Relaxed structures from a DFT study of Cu substituting for Al at the coincidence interface of Al-terminated θ-CuAl2(001) with Ti(0001)

They can include metastable forms and reference structures, such as a clean host or a free molecule. Learned potentials proposed many of the starting structures, and made any amorphous part.

A periodic cell (Al59Cu31Ti60), relaxed in r2SCAN with the first 33 atoms held:
150
Lattice="6.0007 6.0007 0 -12.0015 6.0007 0 -1.7239 -0.3663 21.6312" pbc="T T T"
Cu -4.832 5.656 0.276
Al -7.832 8.625 0.277
Al -4.163 10.399 0.41
Al -1.536 2.36 0.466
Ti 0.922 6.165 18.392
Ti -7.492 8.605 18.368
Ti -3.84 4.972 18.502
Ti -0.301 1.353 18.566
Ti -6.139 2.636 18.611
Ti 3.599 5.186 18.623
Ti -8.747 3.722 18.656
Ti -0.957 4.064 18.813
Ti -9.323 6.45 18.86
Ti -4.796 7.582 18.874
Ti 1.766 3.114 19.14
Ti -6.548 5.341 19.232
Ti -2.065 6.854 19.246
Ti -3.009 1.9 19.301
Ti -5.499 10.45 19.293
Cu -2.578 4.207 20.701
Cu 0.561 7.338 20.675
Cu -8.02 9.751 20.707
Al -4.906 3.702 20.839
Cu -11.01 6.674 20.825
Al 1.985 5.353 20.946
Al -6.831 7.6 20.859
Al -1.377 0.163 21.082
Al -0.518 2.738 21.098
Al -9.131 5.097 21.092
Al -7.426 2.849 21.201
Al -4.099 6.186 21.247
Cu -3.94 8.69 21.194
Al -0.828 5.589 21.53
Cu -3.777 7.763 1.34
Cu -6.833 10.806 1.315
Cu -0.904 4.765 1.411
Cu -9.976 7.749 1.39
Cu 2.136 7.665 1.4
Cu -6.695 4.486 1.488
Al -7.819 6.641 2.377
Al -5.905 8.624 2.467
Al -2.903 3.74 2.626
Al 3.107 3.769 2.607
Al -1.868 6.743 2.613
Al 4.198 6.711 2.645
Al -2.778 9.694 2.625
Al 0.107 2.712 2.65
Al -10.772 5.652 2.67
Al -4.79 5.71 2.737
Al 1.155 5.684 2.662
Al 0.123 8.57 2.722
Cu -6.801 10.654 3.739
Cu -3.82 1.7 3.805
Cu -0.869 4.728 3.812
Cu -9.81 7.673 3.762
Cu -3.848 7.753 3.826
Cu -6.83 4.719 3.853
Al 3.132 5.607 4.942
Al -7.77 8.63 4.934
Al 0.12 0.709 4.958
Al -1.761 2.658 4.968
Al -4.76 3.762 5.025
Al 1.221 3.758 4.952
Al -8.847 5.646 4.993
Al -5.861 6.775 5.045
Al 0.117 6.766 5.023
Al -4.789 9.735 5.006
Al -2.881 5.708 5.053
Al -1.779 8.655 5.07
Cu -9.822 7.675 6.143
Cu -3.784 1.7 6.181
Cu -0.836 4.717 6.204
Cu -6.809 10.649 6.176
Cu -6.794 4.69 6.251
Cu -3.791 7.752 6.282
Al -1.751 0.666 7.217
Al 0.131 2.651 7.227
Al -10.745 5.581 7.329
Al 1.317 5.567 7.288
Al -8.791 9.662 7.345
Al -5.819 2.581 7.372
Al -2.909 3.804 7.36
Al -4.803 5.784 7.358
Al -7.73 6.75 7.358
Al -5.811 8.674 7.486
Al -2.75 9.703 7.501
Al -1.851 6.642 7.58
Cu -9.874 7.571 8.538
Cu -3.65 1.607 8.572
Cu -0.724 4.666 8.632
Cu -6.595 4.642 8.737
Cu -6.762 10.711 8.704
Cu -3.746 7.707 8.88
Al -0.418 1.231 9.439
Al 1.229 3.541 9.629
Cu -4.078 5.302 9.67
Al 3.148 5.443 9.676
Al -8.633 5.72 9.734
Al 0.482 6.535 9.676
Al -1.487 8.484 9.67
Al -7.991 8.66 9.737
Al -4.626 10.021 9.682
Al -2.275 3.267 9.893
Al -5.947 6.877 9.852
Al -4.949 3.121 10.108
Ti -1.929 5.953 10.878
Ti -10.34 7.46 11.321
Ti -3.378 1.241 11.562
Ti -6.911 4.439 11.6
Ti -12.56 5.696 11.589
Ti -3.33 8.31 11.617
Ti 0.605 4.946 11.836
Ti -6.065 9.031 11.789
Ti -7.747 7.071 11.942
Ti -0.849 2.477 12.072
Ti -0.132 7.594 12.113
Ti -8.779 9.749 12.124
Ti -3.407 3.984 12.204
Ti -9.707 4.874 12.165
Ti -4.803 6.197 12.338
Ti -2.22 6.966 13.818
Ti 3.768 5.691 13.906
Ti -5.645 3.439 13.996
Ti -1.091 4.551 13.988
Ti -9.507 6.885 14.025
Ti -3.175 2.265 14.149
Ti 1.354 3.352 14.065
Ti -4.613 8.158 14.138
Ti -5.73 10.604 14.075
Ti -6.882 5.822 14.162
Ti -8.37 3.626 14.288
Ti 1.155 6.072 14.303
Ti -7.323 8.46 14.441
Ti -0.144 1.206 14.48
Ti -3.665 4.918 14.783
Ti -0.35 7.575 15.975
Ti -8.755 9.954 16.124
Ti -9.881 5.072 16.253
Ti -1.501 2.765 16.387
Ti -5.151 6.366 16.405
Ti -3.064 0.599 16.472
Ti -6.7 4.183 16.564
Ti 0.678 4.251 16.593
Ti -12.553 5.424 16.647
Ti -7.773 6.642 16.614
Ti -10.276 7.734 16.598
Ti -5.462 9.007 16.618
Ti -4.195 2.997 16.714
Ti -1.758 5.444 16.654
Ti -2.952 7.881 16.67

A periodic cell (Al59Cu31Ti60), relaxed in r2SCAN with the first 33 atoms held:
150
Lattice="6.0007 6.0007 0 -12.0015 6.0007 0 -1.7239 -0.3663 21.6312" pbc="T T T"
Cu -4.832 5.656 0.276
Al -7.832 8.625 0.277
Al -4.163 10.399 0.41
Al -1.536 2.36 0.466
Ti 0.922 6.165 18.392
Ti -7.492 8.605 18.368
Ti -3.84 4.972 18.502
Ti -0.301 1.353 18.566
Ti -6.139 2.636 18.611
Ti 3.599 5.186 18.623
Ti -8.747 3.722 18.656
Ti -0.957 4.064 18.813
Ti -9.323 6.45 18.86
Ti -4.796 7.582 18.874
Ti 1.766 3.114 19.14
Ti -6.548 5.341 19.232
Ti -2.065 6.854 19.246
Ti -3.009 1.9 19.301
Ti -5.499 10.45 19.293
Cu -2.578 4.207 20.701
Cu 0.561 7.338 20.675
Cu -8.02 9.751 20.707
Al -4.906 3.702 20.839
Cu -11.01 6.674 20.825
Al 1.985 5.353 20.946
Al -6.831 7.6 20.859
Al -1.377 0.163 21.082
Al -0.518 2.738 21.098
Al -9.131 5.097 21.092
Al -7.426 2.849 21.201
Al -4.099 6.186 21.247
Cu -3.94 8.69 21.194
Al -0.828 5.589 21.53
Cu -3.805 7.785 1.318
Cu -6.852 10.822 1.311
Cu -0.966 4.79 1.392
Cu 2.093 7.691 1.389
Cu -9.997 7.757 1.396
Cu -6.714 4.497 1.49
Al -7.863 6.654 2.384
Al -5.944 8.648 2.461
Al 0.076 2.732 2.64
Al -2.966 3.761 2.592
Al 3.067 3.782 2.598
Al 1.112 5.698 2.646
Al 4.16 6.729 2.635
Al -1.917 6.766 2.59
Al -2.804 9.707 2.616
Al -10.798 5.665 2.674
Al -4.852 5.745 2.726
Al 0.076 8.579 2.718
Cu -6.844 10.679 3.734
Cu -3.864 1.716 3.788
Cu -0.922 4.744 3.773
Cu -9.861 7.697 3.781
Cu -3.907 7.788 3.793
Cu -6.885 4.743 3.856
Al -1.814 2.669 4.94
Al 3.082 5.618 4.927
Al 0.079 0.733 4.968
Al -4.826 3.765 5.011
Al 1.162 3.782 4.956
Al -8.903 5.682 5.014
Al -2.97 5.722 4.972
Al -5.947 6.824 5.006
Al 0.065 6.801 4.994
Al -7.843 8.673 4.953
Al -4.83 9.778 4.999
Al -1.84 8.693 5.056
Cu -0.917 4.752 6.135
Cu -3.844 1.692 6.171
Cu -9.894 7.711 6.183
Cu -3.873 7.788 6.242
Cu -6.851 10.671 6.177
Cu -6.863 4.726 6.25
Al -1.772 0.687 7.166
Al 0.039 2.719 7.253
Al -2.987 3.815 7.271
Al 1.23 5.574 7.266
Al -4.867 5.81 7.287
Al -1.827 6.829 7.326
Al -5.774 2.668 7.427
Al 3.153 3.687 7.362
Al -10.815 5.636 7.393
Al -7.814 6.793 7.375
Al -5.866 8.704 7.467
Al -2.793 9.716 7.534
Cu -0.96 4.851 8.518
Cu -3.595 1.533 8.566
Cu -10.008 7.691 8.61
Cu -6.648 4.68 8.727
Cu -6.829 10.718 8.727
Cu -3.773 7.671 8.844
Al -0.585 1.198 9.488
Al -1.412 8.358 9.62
Al 0.73 3.591 9.743
Al 3.01 5.286 9.715
Al -8.725 5.754 9.741
Al 0.527 6.457 9.736
Al -4.66 9.98 9.69
Al -2.339 3.282 9.831
Al -4.11 5.252 9.76
Al -6.059 6.949 9.82
Al -8.065 8.69 9.8
Cu -5.015 2.938 9.965
Ti -1.737 5.677 11.189
Ti -10.409 7.577 11.389
Ti -3.341 1.255 11.49
Ti -6.757 4.441 11.464
Ti -12.62 5.681 11.638
Ti -3.204 8.266 11.593
Ti -5.999 8.969 11.841
Ti 1.017 4.981 11.965
Ti -7.828 7.042 11.953
Ti -0.941 2.583 12.057
Ti -3.645 3.927 12.096
Ti -0.098 7.573 12.134
Ti -9.732 4.909 12.164
Ti -8.585 9.689 12.312
Ti -4.798 6.249 12.361
Ti -1.017 4.591 13.937
Ti -2.147 7.009 13.906
Ti -5.647 3.429 14.031
Ti 3.78 5.741 13.969
Ti -3.188 2.264 14.127
Ti 1.41 3.333 14.092
Ti -6.842 5.818 14.142
Ti -9.451 6.878 14.079
Ti -4.531 8.181 14.15
Ti -5.731 10.605 14.085
Ti -8.336 3.662 14.225
Ti -0.098 1.212 14.414
Ti 1.177 6.066 14.431
Ti -7.232 8.418 14.492
Ti -3.595 4.899 14.714
Ti -0.318 7.577 16.025
Ti -8.713 9.954 16.108
Ti -9.854 5.057 16.242
Ti -1.469 2.775 16.322
Ti -5.107 6.368 16.362
Ti -3.026 0.617 16.508
Ti -6.684 4.186 16.569
Ti 0.709 4.23 16.619
Ti -1.741 5.44 16.638
Ti -7.741 6.624 16.628
Ti -10.25 7.724 16.616
Ti -5.43 9.011 16.645
Ti -4.171 3.009 16.703
Ti -12.522 5.434 16.658
Ti -2.926 7.896 16.687

A periodic cell (Al59Cu31Ti60), relaxed in r2SCAN with the first 33 atoms held:
150
Lattice="6.0007 6.0007 0 -12.0015 6.0007 0 -1.7239 -0.3663 21.6312" pbc="T T T"
Cu -4.832 5.656 0.276
Al -7.832 8.625 0.277
Al -4.163 10.399 0.41
Al -1.536 2.36 0.466
Ti 0.922 6.165 18.392
Ti -7.492 8.605 18.368
Ti -3.84 4.972 18.502
Ti -0.301 1.353 18.566
Ti -6.139 2.636 18.611
Ti 3.599 5.186 18.623
Ti -8.747 3.722 18.656
Ti -0.957 4.064 18.813
Ti -9.323 6.45 18.86
Ti -4.796 7.582 18.874
Ti 1.766 3.114 19.14
Ti -6.548 5.341 19.232
Ti -2.065 6.854 19.246
Ti -3.009 1.9 19.301
Ti -5.499 10.45 19.293
Cu -2.578 4.207 20.701
Cu 0.561 7.338 20.675
Cu -8.02 9.751 20.707
Al -4.906 3.702 20.839
Cu -11.01 6.674 20.825
Al 1.985 5.353 20.946
Al -6.831 7.6 20.859
Al -1.377 0.163 21.082
Al -0.518 2.738 21.098
Al -9.131 5.097 21.092
Al -7.426 2.849 21.201
Al -4.099 6.186 21.247
Cu -3.94 8.69 21.194
Al -0.828 5.589 21.53
Cu -3.81 7.791 1.319
Cu -6.852 10.829 1.313
Cu -0.979 4.798 1.388
Cu 2.094 7.688 1.385
Cu -9.998 7.76 1.398
Cu -6.715 4.505 1.491
Al -7.869 6.659 2.382
Al -5.952 8.657 2.462
Al 0.076 2.741 2.638
Al -2.977 3.766 2.584
Al 3.07 3.787 2.6
Al 1.108 5.698 2.641
Al 4.159 6.736 2.64
Al -1.926 6.776 2.59
Al -2.807 9.714 2.614
Al -10.798 5.672 2.677
Al -4.862 5.758 2.73
Al 0.07 8.583 2.708
Cu -6.846 10.687 3.74
Cu -3.872 1.722 3.78
Cu -0.932 4.75 3.763
Cu -9.864 7.708 3.787
Cu -3.922 7.803 3.795
Cu -6.895 4.753 3.856
Al -1.826 2.68 4.94
Al 3.075 5.628 4.927
Al 0.072 0.748 4.97
Al -4.831 3.783 4.994
Al 1.153 3.794 4.952
Al -8.907 5.7 5.027
Al -2.991 5.738 4.964
Al -5.955 6.826 5.025
Al 0.051 6.808 4.971
Al -7.842 8.684 4.965
Al -4.837 9.797 5.012
Al -1.858 8.705 5.05
Cu -0.931 4.768 6.12
Cu -3.86 1.708 6.159
Cu -9.899 7.733 6.195
Cu -3.899 7.812 6.241
Cu -6.851 10.687 6.187
Cu -6.865 4.732 6.254
Al -1.792 0.708 7.168
Al 1.227 5.587 7.25
Al -5.852 2.641 7.346
Al 0.021 2.736 7.256
Al -3.036 3.86 7.26
Al -1.891 6.833 7.309
Al 3.157 3.703 7.36
Al -10.838 5.694 7.407
Al -4.926 5.87 7.365
Al -7.809 6.798 7.393
Al -5.886 8.714 7.527
Al -2.819 9.768 7.517
Cu -0.984 4.887 8.48
Cu -3.642 1.583 8.554
Cu -10.029 7.753 8.629
Cu -6.663 4.627 8.745
Cu -6.834 10.748 8.735
Cu -3.831 7.78 8.816
Al -0.617 1.219 9.499
Al -1.483 8.3 9.613
Al 2.98 5.224 9.695
Al -8.694 5.818 9.741
Al 0.536 6.409 9.74
Al -4.639 10.055 9.692
Al -2.324 3.352 9.819
Al 0.624 3.617 9.776
Cu -6.144 6.912 9.782
Al -7.968 8.626 9.761
Al -4.098 5.538 9.871
Al -4.997 3.043 9.993
Ti -1.659 5.654 11.224
Ti -3.291 1.253 11.433
Ti -10.393 7.631 11.377
Ti -6.889 4.415 11.523
Ti -12.634 5.659 11.612
Ti -3.24 8.202 11.598
Ti -5.958 8.921 11.788
Ti 1.108 4.975 11.978
Ti -7.825 7.029 11.972
Ti -0.936 2.576 12.059
Ti -3.604 3.965 12.106
Ti -0.052 7.581 12.119
Ti -9.712 4.895 12.159
Ti -8.518 9.664 12.299
Ti -4.884 6.227 12.434
Ti -0.993 4.579 13.946
Ti -2.126 7.004 13.906
Ti -5.633 3.431 14.033
Ti 3.784 5.729 13.965
Ti -3.176 2.248 14.106
Ti 1.438 3.327 14.079
Ti -9.462 6.873 14.067
Ti -5.733 10.59 14.058
Ti -8.339 3.638 14.244
Ti -6.881 5.792 14.178
Ti -4.529 8.176 14.16
Ti -0.091 1.203 14.423
Ti 1.177 6.062 14.439
Ti -7.22 8.398 14.491
Ti -3.583 4.9 14.713
Ti -0.31 7.574 16.027
Ti -8.701 9.948 16.108
Ti -9.855 5.055 16.235
Ti -1.462 2.772 16.317
Ti -5.108 6.367 16.355
Ti -3.018 0.613 16.502
Ti -6.674 4.18 16.581
Ti 0.718 4.226 16.618
Ti -1.734 5.436 16.637
Ti -7.739 6.617 16.644
Ti -10.245 7.723 16.614
Ti -5.425 9.009 16.644
Ti -4.162 3.005 16.699
Ti -12.518 5.428 16.655
Ti -2.923 7.89 16.69

A periodic cell (Al59Cu31Ti60), relaxed in r2SCAN with the first 33 atoms held:
150
Lattice="6.0007 6.0007 0 -12.0015 6.0007 0 -1.7239 -0.3663 21.6312" pbc="T T T"
Cu -4.832 5.656 0.276
Al -7.832 8.625 0.277
Al -4.163 10.399 0.41
Al -1.536 2.36 0.466
Ti 0.922 6.165 18.392
Ti -7.492 8.605 18.368
Ti -3.84 4.972 18.502
Ti -0.301 1.353 18.566
Ti -6.139 2.636 18.611
Ti 3.599 5.186 18.623
Ti -8.747 3.722 18.656
Ti -0.957 4.064 18.813
Ti -9.323 6.45 18.86
Ti -4.796 7.582 18.874
Ti 1.766 3.114 19.14
Ti -6.548 5.341 19.232
Ti -2.065 6.854 19.246
Ti -3.009 1.9 19.301
Ti -5.499 10.45 19.293
Cu -2.578 4.207 20.701
Cu 0.561 7.338 20.675
Cu -8.02 9.751 20.707
Al -4.906 3.702 20.839
Cu -11.01 6.674 20.825
Al 1.985 5.353 20.946
Al -6.831 7.6 20.859
Al -1.377 0.163 21.082
Al -0.518 2.738 21.098
Al -9.131 5.097 21.092
Al -7.426 2.849 21.201
Al -4.099 6.186 21.247
Cu -3.94 8.69 21.194
Al -0.828 5.589 21.53
Cu -3.828 7.786 1.325
Cu -6.892 10.82 1.313
Cu -1.045 4.811 1.393
Cu -10.036 7.742 1.387
Cu 2.054 7.704 1.387
Cu -6.743 4.498 1.491
Al -7.91 6.654 2.387
Al -5.982 8.652 2.456
Al 0.038 2.746 2.636
Al -3.027 3.767 2.595
Al 3 3.777 2.579
Al 1.052 5.697 2.643
Al 4.114 6.732 2.64
Al -1.964 6.779 2.628
Al -2.848 9.705 2.627
Al -10.853 5.655 2.67
Al -4.916 5.763 2.739
Al 0.028 8.578 2.714
Cu -6.914 10.665 3.736
Cu -0.985 4.737 3.782
Cu -9.927 7.693 3.771
Cu 2.082 7.713 3.788
Cu -3.977 7.798 3.811
Cu -6.948 4.741 3.856
Al -1.875 2.665 4.948
Al 3.008 5.61 4.924
Al 0.004 0.724 4.955
Al -4.881 3.773 4.996
Al 1.091 3.773 4.971
Al -8.977 5.677 5.013
Al -3.044 5.737 4.986
Al -6.016 6.829 5.03
Al -0.009 6.79 4.978
Al -7.924 8.66 4.953
Al -4.918 9.77 5.024
Al -1.93 8.691 5.078
Cu -3.919 1.681 6.166
Cu -6.935 4.706 6.245
Cu -1.001 4.747 6.155
Cu -9.972 7.701 6.177
Cu -6.946 10.648 6.177
Cu -3.976 7.809 6.285
Al -1.855 0.672 7.186
Al -5.923 2.599 7.328
Al -0.034 2.709 7.271
Al -3.073 3.789 7.288
Al -10.932 5.629 7.298
Al 1.137 5.57 7.269
Al -4.94 5.789 7.312
Al -7.856 6.804 7.345
Al -1.985 6.813 7.343
Al 3.046 3.663 7.361
Al -2.925 9.761 7.582
Al -5.854 8.784 7.68
Cu -1.062 4.888 8.548
Cu -3.708 1.551 8.55
Cu -10.079 7.586 8.636
Cu -6.752 4.598 8.683
Cu -6.987 10.689 8.723
Cu -3.875 7.816 8.96
Al -0.571 1.161 9.486
Al -3.647 5.466 9.615
Al -1.467 8.278 9.594
Al 2.922 5.242 9.714
Al -6.054 6.794 9.741
Al -8.105 8.6 9.749
Al -2.263 3.222 9.834
Al 0.661 3.575 9.774
Cu -10.924 5.283 9.799
Al -8.619 5.754 9.83
Al 0.509 6.399 9.769
Al -4.989 3.115 9.932
Ti -5.769 9.209 11.247
Ti -1.585 5.583 11.346
Ti -3.363 1.285 11.441
Ti -10.372 7.568 11.422
Ti -6.831 4.479 11.527
Ti -12.82 5.791 11.712
Ti -3.021 8.499 11.724
Ti 1.176 4.931 11.975
Ti -7.525 7.175 12
Ti -0.92 2.566 12.102
Ti -3.598 3.978 12.066
Ti -0.077 7.59 12.116
Ti -9.621 4.99 12.235
Ti -4.746 6.326 12.196
Ti -8.386 9.685 12.309
Ti -2.132 7.017 13.948
Ti -5.624 3.408 14.019
Ti -0.971 4.552 13.977
Ti 3.787 5.749 14.042
Ti -4.567 8.219 14.012
Ti -5.742 10.603 14.003
Ti -3.169 2.26 14.106
Ti 1.505 3.34 14.072
Ti -9.323 6.908 14.089
Ti -6.754 5.8 14.158
Ti -8.329 3.658 14.308
Ti -0.005 1.204 14.448
Ti 1.156 6.081 14.416
Ti -7.183 8.406 14.547
Ti -3.585 4.915 14.673
Ti -0.297 7.573 16.039
Ti -8.688 9.945 16.139
Ti -9.864 5.092 16.215
Ti -1.447 2.76 16.309
Ti -5.063 6.389 16.359
Ti -3.027 0.62 16.519
Ti -6.644 4.186 16.568
Ti 0.723 4.231 16.607
Ti -12.52 5.426 16.65
Ti -1.735 5.43 16.631
Ti -10.214 7.731 16.623
Ti -5.39 9.019 16.615
Ti -4.147 3.021 16.682
Ti -7.714 6.604 16.65
Ti -2.9 7.893 16.682

A periodic cell (Al59Cu31Ti60), relaxed in r2SCAN with the first 33 atoms held:
150
Lattice="6.0007 6.0007 0 -12.0015 6.0007 0 -1.7239 -0.3663 21.6312" pbc="T T T"
Cu -4.832 5.656 0.276
Al -7.832 8.625 0.277
Al -4.163 10.399 0.41
Al -1.536 2.36 0.466
Ti 0.922 6.165 18.392
Ti -7.492 8.605 18.368
Ti -3.84 4.972 18.502
Ti -0.301 1.353 18.566
Ti -6.139 2.636 18.611
Ti 3.599 5.186 18.623
Ti -8.747 3.722 18.656
Ti -0.957 4.064 18.813
Ti -9.323 6.45 18.86
Ti -4.796 7.582 18.874
Ti 1.766 3.114 19.14
Ti -6.548 5.341 19.232
Ti -2.065 6.854 19.246
Ti -3.009 1.9 19.301
Ti -5.499 10.45 19.293
Cu -2.578 4.207 20.701
Cu 0.561 7.338 20.675
Cu -8.02 9.751 20.707
Al -4.906 3.702 20.839
Cu -11.01 6.674 20.825
Al 1.985 5.353 20.946
Al -6.831 7.6 20.859
Al -1.377 0.163 21.082
Al -0.518 2.738 21.098
Al -9.131 5.097 21.092
Al -7.426 2.849 21.201
Al -4.099 6.186 21.247
Cu -3.94 8.69 21.194
Al -0.828 5.589 21.53
Cu -3.831 7.802 1.319
Cu -6.887 10.848 1.305
Cu -1.032 4.824 1.39
Cu 2.039 7.734 1.383
Cu -10.03 7.774 1.391
Cu -6.742 4.512 1.493
Al -7.909 6.672 2.378
Al -5.988 8.681 2.458
Al 0.031 2.766 2.641
Al -3.025 3.793 2.581
Al 3.008 3.824 2.572
Al -1.971 6.791 2.612
Al 4.104 6.763 2.633
Al -2.847 9.728 2.624
Al -10.839 5.695 2.665
Al 1.049 5.733 2.65
Al -4.914 5.78 2.734
Al 0.018 8.599 2.722
Cu -6.903 10.719 3.724
Cu -3.921 1.751 3.784
Cu -0.991 4.768 3.78
Cu -9.916 7.744 3.773
Cu -3.978 7.823 3.791
Cu -6.95 4.77 3.861
Al 3.022 5.665 4.936
Al -7.904 8.722 4.942
Al 0.013 0.785 4.959
Al -1.89 2.707 4.956
Al -4.901 3.801 5.009
Al 1.089 3.827 4.961
Al -8.972 5.726 5.005
Al -3.054 5.764 4.982
Al -6.026 6.85 5.017
Al -0.019 6.833 4.987
Al -4.896 9.822 4.991
Al -1.934 8.728 5.077
Cu -3.937 1.722 6.162
Cu -1.011 4.802 6.151
Cu -9.966 7.764 6.174
Cu -3.988 7.828 6.239
Cu -6.911 10.737 6.16
Cu -6.951 4.755 6.262
Al -1.857 0.751 7.225
Al -0.056 2.761 7.26
Al 3.109 3.736 7.334
Al -3.107 3.835 7.277
Al 1.134 5.603 7.26
Al -4.981 5.838 7.344
Al -5.947 2.651 7.358
Al -10.841 5.693 7.357
Al -7.899 6.822 7.371
Al -2.001 6.874 7.361
Al -5.972 8.748 7.466
Al -2.829 9.688 7.629
Cu -3.775 1.597 8.546
Cu -1.131 4.924 8.534
Cu -10.036 7.82 8.61
Cu -6.795 4.647 8.741
Cu -6.903 10.795 8.679
Cu -3.967 7.813 8.839
Al -0.385 1.151 9.489
Cu -1.398 8.183 9.483
Al 2.894 5.248 9.649
Al -3.623 5.494 9.63
Al -4.734 10.12 9.671
Al -2.266 3.163 9.791
Al 0.542 3.657 9.772
Al -8.822 5.883 9.753
Al 0.449 6.437 9.767
Al -6.071 6.779 9.82
Al -7.974 8.714 9.797
Al -5.092 3.119 9.986
Ti -3.348 1.243 11.447
Ti -1.572 5.523 11.361
Ti -10.346 7.787 11.432
Ti -7.033 4.365 11.519
Ti -3.088 8.282 11.493
Ti -6.755 11.586 11.563
Ti -5.873 8.882 11.772
Ti 1.181 4.942 11.959
Ti -7.783 7.04 11.961
Ti -0.931 2.48 12.067
Ti -3.567 3.896 12.068
Ti -9.763 4.93 12.159
Ti -0.03 7.533 12.173
Ti -4.746 6.17 12.275
Ti -8.451 9.656 12.374
Ti -2.096 7 13.908
Ti -5.615 3.42 14.011
Ti -0.961 4.526 13.974
Ti 3.815 5.75 13.997
Ti -3.165 2.24 14.124
Ti 1.487 3.306 14.098
Ti -6.79 5.789 14.13
Ti -9.385 6.862 14.101
Ti -4.494 8.143 14.098
Ti -5.729 10.577 14.059
Ti -8.32 3.648 14.184
Ti -0.03 1.187 14.446
Ti 1.193 6.042 14.42
Ti -7.169 8.379 14.518
Ti -3.563 4.897 14.666
Ti -0.281 7.565 16.015
Ti -8.674 9.941 16.108
Ti -9.837 5.042 16.215
Ti -1.442 2.755 16.318
Ti -5.073 6.358 16.355
Ti -3.014 0.611 16.517
Ti -6.661 4.171 16.556
Ti 0.734 4.219 16.623
Ti -1.726 5.428 16.627
Ti -7.709 6.598 16.643
Ti -10.212 7.713 16.627
Ti -5.398 8.998 16.637
Ti -4.147 3.013 16.692
Ti -12.501 5.419 16.666
Ti -2.898 7.897 16.675

A periodic cell (Al59Cu31Ti60), relaxed in r2SCAN with the first 33 atoms held:
150
Lattice="6.0007 6.0007 0 -12.0015 6.0007 0 -1.7239 -0.3663 21.6312" pbc="T T T"
Cu -4.832 5.656 0.276
Al -7.832 8.625 0.277
Al -4.163 10.399 0.41
Al -1.536 2.36 0.466
Ti 0.922 6.165 18.392
Ti -7.492 8.605 18.368
Ti -3.84 4.972 18.502
Ti -0.301 1.353 18.566
Ti -6.139 2.636 18.611
Ti 3.599 5.186 18.623
Ti -8.747 3.722 18.656
Ti -0.957 4.064 18.813
Ti -9.323 6.45 18.86
Ti -4.796 7.582 18.874
Ti 1.766 3.114 19.14
Ti -6.548 5.341 19.232
Ti -2.065 6.854 19.246
Ti -3.009 1.9 19.301
Ti -5.499 10.45 19.293
Cu -2.578 4.207 20.701
Cu 0.561 7.338 20.675
Cu -8.02 9.751 20.707
Al -4.906 3.702 20.839
Cu -11.01 6.674 20.825
Al 1.985 5.353 20.946
Al -6.831 7.6 20.859
Al -1.377 0.163 21.082
Al -0.518 2.738 21.098
Al -9.131 5.097 21.092
Al -7.426 2.849 21.201
Al -4.099 6.186 21.247
Cu -3.94 8.69 21.194
Al -0.828 5.589 21.53
Cu -3.821 7.786 1.312
Cu -6.872 10.835 1.314
Cu -1.009 4.809 1.392
Cu 2.076 7.691 1.393
Cu -10.017 7.758 1.399
Cu -6.726 4.499 1.486
Al -7.892 6.655 2.378
Al -5.977 8.661 2.457
Al 0.056 2.756 2.644
Al -2.984 3.754 2.601
Al 3.033 3.797 2.594
Al 1.079 5.7 2.649
Al -1.943 6.778 2.601
Al -2.83 9.713 2.607
Al -10.825 5.672 2.682
Al -4.883 5.739 2.727
Al 4.138 6.743 2.653
Al 0.053 8.581 2.708
Cu -6.886 10.693 3.74
Cu -0.955 4.748 3.782
Cu -6.927 4.751 3.848
Cu -9.906 7.717 3.791
Cu 2.105 7.715 3.8
Cu -3.963 7.798 3.77
Al -3.029 5.726 4.942
Al 0.029 0.748 5
Al -1.857 2.679 4.97
Al -4.87 3.774 4.992
Al 1.108 3.793 4.991
Al 3.049 5.634 4.97
Al -8.956 5.706 5.008
Al -6.008 6.829 4.997
Al 0.021 6.802 4.986
Al -7.895 8.696 4.971
Al -1.899 8.699 5.019
Al -4.88 9.802 4.992
Cu -3.898 1.699 6.179
Cu -6.92 4.733 6.241
Cu -0.981 4.767 6.158
Cu -9.957 7.732 6.202
Cu -3.965 7.801 6.199
Cu -6.893 10.696 6.192
Al -1.932 6.869 7.236
Al -1.845 0.657 7.306
Al -0.07 2.71 7.287
Al -3.076 3.837 7.272
Al 1.161 5.586 7.285
Al -4.954 5.814 7.344
Al -5.897 2.654 7.351
Al 3.117 3.71 7.359
Al -7.896 6.798 7.369
Al -2.951 9.837 7.418
Al -11.008 5.798 7.52
Al -5.969 8.722 7.459
Cu -1.101 4.958 8.544
Cu -3.726 1.606 8.568
Cu -6.817 4.637 8.699
Cu -10.081 7.806 8.659
Cu -3.9 7.815 8.709
Cu -6.866 10.695 8.819
Cu -0.611 1.285 9.409
Al -3.547 5.568 9.643
Al -1.51 8.232 9.573
Al 2.939 5.225 9.698
Al -4.593 10.024 9.652
Al -2.237 3.185 9.807
Al 0.517 3.596 9.813
Al -8.774 5.873 9.765
Al 0.528 6.42 9.776
Al -6 6.786 9.835
Al -8.007 8.613 9.754
Al -5.024 3.195 9.957
Ti -1.523 5.515 11.362
Ti -10.343 7.719 11.441
Ti -3.319 1.268 11.464
Ti -7.031 4.341 11.525
Ti -3.27 8.136 11.544
Ti -12.449 5.798 11.552
Ti -5.953 9.037 11.723
Ti 1.158 4.965 11.984
Ti -7.711 7.057 11.966
Ti -0.948 2.632 12.141
Ti -3.557 3.92 12.074
Ti -0.053 7.59 12.126
Ti -9.752 4.89 12.16
Ti -4.885 6.125 12.345
Ti -8.471 9.713 12.275
Ti 3.835 5.763 13.929
Ti -2.12 7.014 13.928
Ti -5.619 3.421 14.027
Ti -0.946 4.586 14.017
Ti -3.17 2.248 14.133
Ti 1.5 3.339 14.101
Ti -9.415 6.865 14.057
Ti -4.563 8.136 14.096
Ti -5.721 10.585 14.07
Ti -8.36 3.614 14.23
Ti -6.862 5.761 14.181
Ti -0.033 1.204 14.393
Ti 1.211 6.079 14.424
Ti -7.22 8.391 14.482
Ti -3.564 4.896 14.675
Ti -0.291 7.565 16.023
Ti -8.664 9.965 16.098
Ti -9.834 5.058 16.227
Ti -1.43 2.769 16.3
Ti -5.088 6.356 16.351
Ti -2.998 0.617 16.509
Ti -6.672 4.171 16.574
Ti 0.743 4.237 16.629
Ti -1.732 5.432 16.64
Ti -7.718 6.616 16.647
Ti -10.218 7.731 16.61
Ti -5.416 9.005 16.625
Ti -4.147 3.011 16.694
Ti -12.493 5.436 16.657
Ti -2.915 7.891 16.68
